Relaxed structures from a DFT study of these cases:
- a single Au adatom on W(110)
- a 2-atom Au cluster on W(110)
- a 3-atom Au cluster on W(110)
- a 4-atom Au cluster on W(110)
- a 5-atom Au cluster on W(110)
- a 6-atom Au cluster on W(110)

They can include metastable forms and reference structures, such as a clean host or a free molecule. Learned potentials proposed many of the starting structures, and made any amorphous part.

A slab (Au6W96), relaxed in r2SCAN+rVV10 with the first 48 atoms held:
102
Lattice="10.9521 -7.7443 0 7.3014 10.3257 0 0 0 25.2" pbc="T T F"
W 7.301 -5.163 2
W 10.039 -5.163 2
W 3.651 -2.581 2
W 6.389 -2.581 2
W 9.127 -2.581 2
W 11.865 -2.581 2
W 0 0 2
W 2.738 0 2
W 5.476 0 2
W 8.214 0 2
W 10.952 0 2
W 13.69 0 2
W 1.825 2.581 2
W 4.563 2.581 2
W 7.301 2.581 2
W 10.039 2.581 2
W 12.778 2.581 2
W 15.516 2.581 2
W 3.651 5.163 2
W 6.389 5.163 2
W 9.127 5.163 2
W 11.865 5.163 2
W 5.476 7.744 2
W 8.214 7.744 2
W 9.127 -6.454 4.236
W 5.476 -3.872 4.236
W 8.214 -3.872 4.236
W 10.952 -3.872 4.236
W 1.825 -1.291 4.236
W 4.563 -1.291 4.236
W 7.301 -1.291 4.236
W 10.039 -1.291 4.236
W 12.778 -1.291 4.236
W 0.913 1.291 4.236
W 3.651 1.291 4.236
W 6.389 1.291 4.236
W 9.127 1.291 4.236
W 11.865 1.291 4.236
W 14.603 1.291 4.236
W 2.738 3.872 4.236
W 5.476 3.872 4.236
W 8.214 3.872 4.236
W 10.952 3.872 4.236
W 13.69 3.872 4.236
W 4.563 6.454 4.236
W 7.301 6.454 4.236
W 10.039 6.454 4.236
W 6.389 9.035 4.236
W 10.026 -5.173 6.471
W 3.644 -2.575 6.487
W 6.39 -2.583 6.484
W 9.126 -2.581 6.485
W 11.872 -2.57 6.476
W 14.605 -2.567 6.472
W 2.741 -0.003 6.502
W 5.475 0.004 6.489
W 8.219 -0.009 6.482
W 10.954 0.001 6.487
W 13.692 0.015 6.453
W 1.842 2.595 6.47
W 4.566 2.593 6.479
W 7.305 2.578 6.479
W 10.039 2.579 6.477
W 12.773 2.586 6.473
W 15.512 2.573 6.468
W 18.244 2.572 6.479
W 6.392 5.159 6.473
W 9.128 5.158 6.476
W 11.863 5.167 6.475
W 14.605 5.155 6.49
W 5.47 7.735 6.457
W 8.207 7.737 6.475
W 11.86 -6.428 8.587
W 10.938 -3.872 8.606
W 7.309 -1.305 8.642
W 15.517 -1.285 8.621
W 6.392 1.296 8.636
W 9.138 1.283 8.643
W 11.859 1.305 8.641
W 14.593 1.289 8.619
W 5.483 3.876 8.636
W 8.224 3.867 8.641
W 10.944 3.876 8.64
W 13.684 3.865 8.641
W 7.307 6.436 8.63
W 10.03 6.449 8.643
W 12.775 6.451 8.637
W 8.188 -3.893 8.697
W 13.725 -3.818 8.677
W 4.58 -1.303 8.686
W 10.049 -1.276 8.684
W 12.8 -1.239 8.667
W 3.682 1.349 8.722
W 17.309 1.253 8.656
W 16.392 3.819 8.711
W 9.087 8.986 8.699
Au 9.691 -4.901 10.804
Au 11.855 -2.621 10.78
Au 3.13 -0.345 10.808
Au 0.054 0.075 10.785
Au 2.154 2.347 10.832
Au 11.476 -4.485 12.759

A slab (Au6W96), relaxed in RPBE with the first 48 atoms held:
102
Lattice="11.0765 -7.8323 0 7.3843 10.443 0 0 0 25.4863" pbc="T T F"
W 7.384 -5.222 2.023
W 10.153 -5.222 2.023
W 3.692 -2.61 2.023
W 6.462 -2.61 2.023
W 9.231 -2.61 2.023
W 12 -2.61 2.023
W 0 0 2.023
W 2.769 0 2.023
W 5.538 0 2.023
W 8.307 0 2.023
W 11.076 0 2.023
W 13.846 0 2.023
W 1.846 2.61 2.023
W 4.615 2.61 2.023
W 7.384 2.61 2.023
W 10.153 2.61 2.023
W 12.923 2.61 2.023
W 15.692 2.61 2.023
W 3.693 5.222 2.023
W 6.462 5.222 2.023
W 9.231 5.222 2.023
W 12 5.222 2.023
W 5.538 7.832 2.023
W 8.307 7.832 2.023
W 9.231 -6.527 4.284
W 5.538 -3.916 4.284
W 8.307 -3.916 4.284
W 11.076 -3.916 4.284
W 1.846 -1.306 4.284
W 4.615 -1.306 4.284
W 7.384 -1.306 4.284
W 10.153 -1.306 4.284
W 12.923 -1.306 4.284
W 0.923 1.306 4.284
W 3.692 1.306 4.284
W 6.462 1.306 4.284
W 9.231 1.306 4.284
W 12 1.306 4.284
W 14.769 1.306 4.284
W 2.769 3.916 4.284
W 5.538 3.916 4.284
W 8.307 3.916 4.284
W 11.076 3.916 4.284
W 13.846 3.916 4.284
W 4.615 6.527 4.284
W 7.384 6.527 4.284
W 10.153 6.527 4.284
W 6.462 9.138 4.284
W 12.003 -2.602 6.544
W 14.772 -2.598 6.527
W 2.784 0.013 6.545
W 8.31 -0.003 6.547
W 11.076 0.002 6.546
W 13.842 0.007 6.544
W 4.619 2.621 6.543
W 7.388 2.604 6.544
W 10.154 2.609 6.546
W 12.92 2.615 6.547
W 18.446 2.597 6.543
W 6.457 5.209 6.528
W 9.227 5.213 6.544
W 5.535 7.822 6.542
W 10.151 -5.221 6.581
W 12.929 -5.208 6.551
W 3.694 -2.611 6.582
W 6.46 -2.608 6.563
W 9.235 -2.618 6.557
W 5.536 0.012 6.554
W 15.694 2.599 6.553
W 11.994 5.229 6.556
W 14.77 5.218 6.563
W 8.302 7.82 6.553
W 13.877 -3.855 8.736
W 1.828 -1.277 8.703
W 7.393 -1.299 8.726
W 10.164 -1.302 8.728
W 12.92 -1.283 8.721
W 15.68 -1.306 8.712
W 0.935 1.283 8.694
W 6.467 1.315 8.727
W 9.236 1.302 8.729
W 11.993 1.309 8.729
W 14.761 1.296 8.726
W 5.549 3.917 8.712
W 8.309 3.894 8.721
W 11.066 3.913 8.727
W 13.837 3.909 8.726
W 7.352 6.466 8.737
W 5.56 -3.931 8.778
W 8.288 -3.902 8.78
W 11.118 -3.857 8.797
W 4.646 -1.243 8.809
W 3.731 1.362 8.786
W 16.584 3.852 8.808
W 10.112 6.468 8.798
W 6.422 9.08 8.783
Au 12.885 -5.259 10.916
Au 9.726 -4.899 10.944
Au 11.521 7.494 10.947
Au 8.391 7.833 10.92
Au 10.887 -7.648 11
Au 2.996 -0.205 11.008

A slab (Au6W96), relaxed in PBEsol with the first 48 atoms held:
102
Lattice="10.9275 -7.7269 0 7.285 10.3025 0 0 0 25.1433" pbc="T T F"
W 7.285 -5.151 1.995
W 10.017 -5.151 1.995
W 3.643 -2.575 1.995
W 6.375 -2.575 1.995
W 9.106 -2.575 1.995
W 11.838 -2.575 1.995
W 0 0 1.995
W 2.732 0 1.995
W 5.464 0 1.995
W 8.195 0 1.995
W 10.927 0 1.995
W 13.659 0 1.995
W 1.821 2.575 1.995
W 4.553 2.575 1.995
W 7.285 2.575 1.995
W 10.017 2.575 1.995
W 12.749 2.575 1.995
W 15.481 2.575 1.995
W 3.643 5.151 1.995
W 6.375 5.151 1.995
W 9.106 5.151 1.995
W 11.838 5.151 1.995
W 5.464 7.727 1.995
W 8.195 7.727 1.995
W 9.106 -6.439 4.227
W 5.464 -3.863 4.227
W 8.195 -3.863 4.227
W 10.927 -3.863 4.227
W 1.821 -1.288 4.227
W 4.553 -1.288 4.227
W 7.285 -1.288 4.227
W 10.017 -1.288 4.227
W 12.749 -1.288 4.227
W 0.911 1.288 4.227
W 3.643 1.288 4.227
W 6.375 1.288 4.227
W 9.106 1.288 4.227
W 11.838 1.288 4.227
W 14.57 1.288 4.227
W 2.732 3.863 4.227
W 5.464 3.863 4.227
W 8.195 3.863 4.227
W 10.927 3.863 4.227
W 13.659 3.863 4.227
W 4.553 6.439 4.227
W 7.285 6.44 4.227
W 10.017 6.44 4.227
W 6.375 9.015 4.227
W 14.574 -2.563 6.438
W 2.75 0.016 6.444
W 18.194 2.559 6.442
W 6.37 5.138 6.438
W 10.012 -5.15 6.486
W 12.757 -5.135 6.454
W 3.647 -2.576 6.489
W 6.375 -2.574 6.477
W 9.111 -2.584 6.469
W 11.842 -2.565 6.45
W 5.464 0.013 6.462
W 8.198 -0.005 6.457
W 10.927 0.002 6.456
W 13.656 0.007 6.453
W 4.558 2.587 6.453
W 7.288 2.569 6.454
W 10.017 2.574 6.456
W 12.746 2.581 6.457
W 15.48 2.563 6.461
W 9.102 5.142 6.451
W 14.57 5.149 6.478
W 11.834 5.16 6.468
W 5.459 7.716 6.452
W 8.188 7.712 6.457
W 0.916 1.266 8.548
W 13.694 -3.799 8.624
W 1.807 -1.257 8.556
W 7.296 -1.285 8.613
W 10.027 -1.285 8.613
W 12.746 -1.264 8.605
W 15.468 -1.29 8.598
W 6.383 1.298 8.612
W 9.113 1.284 8.613
W 11.83 1.292 8.613
W 14.56 1.277 8.612
W 8.197 3.84 8.605
W 5.475 3.865 8.598
W 10.918 3.861 8.612
W 13.648 3.859 8.614
W 7.25 6.375 8.624
W 5.478 -3.87 8.672
W 8.185 -3.859 8.675
W 10.978 -3.797 8.673
W 4.589 -1.211 8.687
W 3.682 1.354 8.671
W 16.355 3.785 8.685
W 9.967 6.374 8.674
W 6.334 8.948 8.668
Au 9.706 -4.91 10.748
Au 1.765 2.497 10.723
Au 8.293 7.773 10.727
Au 10.813 -7.557 10.809
Au 2.886 -0.192 10.816
Au 11.264 7.467 10.751

A slab (Au6W96), relaxed in RPBE with the first 48 atoms held:
102
Lattice="11.0765 -7.8323 0 7.3843 10.443 0 0 0 25.4863" pbc="T T F"
W 7.384 -5.222 2.023
W 10.153 -5.222 2.023
W 3.692 -2.61 2.023
W 6.462 -2.61 2.023
W 9.231 -2.61 2.023
W 12 -2.61 2.023
W 0 0 2.023
W 2.769 0 2.023
W 5.538 0 2.023
W 8.307 0 2.023
W 11.076 0 2.023
W 13.846 0 2.023
W 1.846 2.61 2.023
W 4.615 2.61 2.023
W 7.384 2.61 2.023
W 10.153 2.61 2.023
W 12.923 2.61 2.023
W 15.692 2.61 2.023
W 3.693 5.222 2.023
W 6.462 5.222 2.023
W 9.231 5.222 2.023
W 12 5.222 2.023
W 5.538 7.832 2.023
W 8.307 7.832 2.023
W 9.231 -6.527 4.284
W 5.538 -3.916 4.284
W 8.307 -3.916 4.284
W 11.076 -3.916 4.284
W 1.846 -1.306 4.284
W 4.615 -1.306 4.284
W 7.384 -1.306 4.284
W 10.153 -1.306 4.284
W 12.923 -1.306 4.284
W 0.923 1.306 4.284
W 3.692 1.306 4.284
W 6.462 1.306 4.284
W 9.231 1.306 4.284
W 12 1.306 4.284
W 14.769 1.306 4.284
W 2.769 3.916 4.284
W 5.538 3.916 4.284
W 8.307 3.916 4.284
W 11.076 3.916 4.284
W 13.846 3.916 4.284
W 4.615 6.527 4.284
W 7.384 6.527 4.284
W 10.153 6.527 4.284
W 6.462 9.138 4.284
W 10.157 -5.221 6.548
W 3.701 -2.606 6.545
W 6.468 -2.6 6.525
W 9.236 -2.612 6.544
W 12.003 -2.613 6.549
W 2.763 0.002 6.546
W 5.524 -0.005 6.526
W 8.297 -0.006 6.54
W 1.846 2.613 6.549
W 18.456 2.609 6.547
W 9.234 5.238 6.549
W 7.386 -5.212 6.551
W 11.063 -0.001 6.554
W 13.839 0.002 6.559
W 4.612 2.611 6.554
W 7.38 2.597 6.552
W 10.146 2.595 6.553
W 12.925 2.609 6.578
W 15.684 2.616 6.558
W 3.701 5.221 6.552
W 6.462 5.221 6.559
W 12.006 5.231 6.555
W 5.539 7.832 6.557
W 8.313 7.832 6.562
W 9.231 -6.514 8.729
W 11.996 -6.521 8.731
W 8.324 -3.911 8.722
W 11.086 -3.925 8.732
W 1.852 -1.297 8.731
W 4.614 -1.298 8.713
W 7.378 -1.309 8.703
W 10.151 -1.315 8.725
W 12.913 -1.313 8.725
W 3.673 1.308 8.73
W 6.418 1.271 8.743
W 2.77 3.909 8.735
W 8.291 3.933 8.731
W 11.05 3.92 8.682
W 4.623 6.526 8.73
W 6.462 9.14 8.729
W 5.565 -3.871 8.755
W 9.203 1.262 8.801
W 11.96 1.253 8.816
W 14.789 1.295 8.772
W 5.52 3.906 8.758
W 13.879 3.973 8.805
W 7.385 6.549 8.794
W 10.188 6.577 8.784
Au 7.55 2.495 10.927
Au 12.118 5.119 10.933
Au 10.508 2.346 11.009
Au 13.452 2.277 10.965
Au 8.835 5.485 10.958
Au 10.382 4.308 12.955

A slab (Au6W96), relaxed in PBEsol with the first 48 atoms held:
102
Lattice="10.9275 -7.7269 0 7.285 10.3025 0 0 0 25.1433" pbc="T T F"
W 7.285 -5.151 1.995
W 10.017 -5.151 1.995
W 3.643 -2.575 1.995
W 6.375 -2.575 1.995
W 9.106 -2.575 1.995
W 11.838 -2.575 1.995
W 0 0 1.995
W 2.732 0 1.995
W 5.464 0 1.995
W 8.195 0 1.995
W 10.927 0 1.995
W 13.659 0 1.995
W 1.821 2.575 1.995
W 4.553 2.575 1.995
W 7.285 2.575 1.995
W 10.017 2.575 1.995
W 12.749 2.575 1.995
W 15.481 2.575 1.995
W 3.643 5.151 1.995
W 6.375 5.151 1.995
W 9.106 5.151 1.995
W 11.838 5.151 1.995
W 5.464 7.727 1.995
W 8.195 7.727 1.995
W 9.106 -6.439 4.227
W 5.464 -3.863 4.227
W 8.195 -3.863 4.227
W 10.927 -3.863 4.227
W 1.821 -1.288 4.227
W 4.553 -1.288 4.227
W 7.285 -1.288 4.227
W 10.017 -1.288 4.227
W 12.749 -1.288 4.227
W 0.911 1.288 4.227
W 3.643 1.288 4.227
W 6.375 1.288 4.227
W 9.106 1.288 4.227
W 11.838 1.288 4.227
W 14.57 1.288 4.227
W 2.732 3.863 4.227
W 5.464 3.863 4.227
W 8.195 3.863 4.227
W 10.927 3.863 4.227
W 13.659 3.863 4.227
W 4.553 6.439 4.227
W 7.285 6.44 4.227
W 10.017 6.44 4.227
W 6.375 9.015 4.227
W 6.381 -2.564 6.435
W 5.45 -0.004 6.438
W 8.184 -0.008 6.448
W 10.02 -5.152 6.457
W 7.287 -5.14 6.457
W 3.652 -2.57 6.455
W 9.112 -2.578 6.454
W 11.843 -2.579 6.458
W 2.726 0.002 6.456
W 10.914 -0.004 6.459
W 13.655 0.001 6.469
W 1.822 2.577 6.458
W 4.55 2.576 6.465
W 7.278 2.56 6.457
W 10.009 2.557 6.453
W 12.751 2.574 6.485
W 15.473 2.581 6.468
W 18.207 2.573 6.457
W 3.653 5.152 6.462
W 6.374 5.153 6.468
W 9.112 5.17 6.452
W 11.846 5.163 6.462
W 5.464 7.727 6.468
W 8.201 7.728 6.473
W 10.899 3.863 8.55
W 9.106 -6.427 8.614
W 11.834 -6.433 8.614
W 8.214 -3.857 8.605
W 10.939 -3.873 8.615
W 5.493 -3.813 8.642
W 1.826 -1.28 8.616
W 4.552 -1.278 8.599
W 7.278 -1.29 8.589
W 10.015 -1.301 8.608
W 12.74 -1.296 8.61
W 3.623 1.29 8.615
W 6.33 1.255 8.635
W 17.301 1.29 8.614
W 2.735 3.857 8.617
W 5.451 3.851 8.649
W 8.181 3.879 8.587
W 4.562 6.439 8.616
W 9.072 1.238 8.676
W 11.794 1.229 8.687
W 14.583 1.284 8.664
W 13.692 3.929 8.681
W 7.29 6.46 8.679
W 10.059 6.489 8.672
Au 7.514 2.493 10.738
Au 11.932 5.024 10.745
Au 10.361 2.319 10.819
Au 13.193 2.298 10.771
Au 8.735 5.357 10.764
Au 10.232 4.22 12.685
